Relaxed crystal structures

TiTaAl2 (I4/mmm), relaxed in r2SCAN:
{"group": "I4/mmm", "cell": {"a": 3.981, "c": 8.181}, "sites": [["Ti", "2a", 0, 0, 0], ["Al", "4d", 0, 0.5, 0.25], ["Ta", "2b", 0, 0, 0.5]]}

TaNbAl2 (I4/mmm), relaxed in r2SCAN:
{"group": "I4/mmm", "cell": {"a": 3.992, "c": 8.347}, "sites": [["Nb", "2a", 0, 0, 0], ["Al", "4d", 0, 0.5, 0.25], ["Ta", "2b", 0, 0, 0.5]]}

HfTaAl2 (I4/mmm), relaxed in r2SCAN:
{"group": "I4/mmm", "cell": {"a": 4.118, "c": 8.246}, "sites": [["Hf", "2a", 0, 0, 0], ["Al", "4d", 0, 0.5, 0.25], ["Ta", "2b", 0, 0, 0.5]]}

Ti3Al (I4/mmm), relaxed in r2SCAN:
{"group": "I4/mmm", "cell": {"a": 3.966, "c": 8.545}, "sites": [["Ti", "2a", 0, 0, 0], ["Ti", "4d", 0, 0.5, 0.25], ["Al", "2b", 0, 0, 0.5]]}

Ti2TaAl (I4/mmm), relaxed in r2SCAN:
{"group": "I4/mmm", "cell": {"a": 3.959, "c": 8.594}, "sites": [["Ta", "2a", 0, 0, 0], ["Ti", "4d", 0, 0.5, 0.25], ["Al", "2b", 0, 0, 0.5]]}

HfTi2Al (I4/mmm), relaxed in r2SCAN:
{"group": "I4/mmm", "cell": {"a": 4.055, "c": 8.724}, "sites": [["Hf", "2a", 0, 0, 0], ["Ti", "4d", 0, 0.5, 0.25], ["Al", "2b", 0, 0, 0.5]]}

Hf2ZrAl (I4/mmm), relaxed in r2SCAN:
{"group": "I4/mmm", "cell": {"a": 4.252, "c": 9.15}, "sites": [["Zr", "2a", 0, 0, 0], ["Hf", "4d", 0, 0.5, 0.25], ["Al", "2b", 0, 0, 0.5]]}
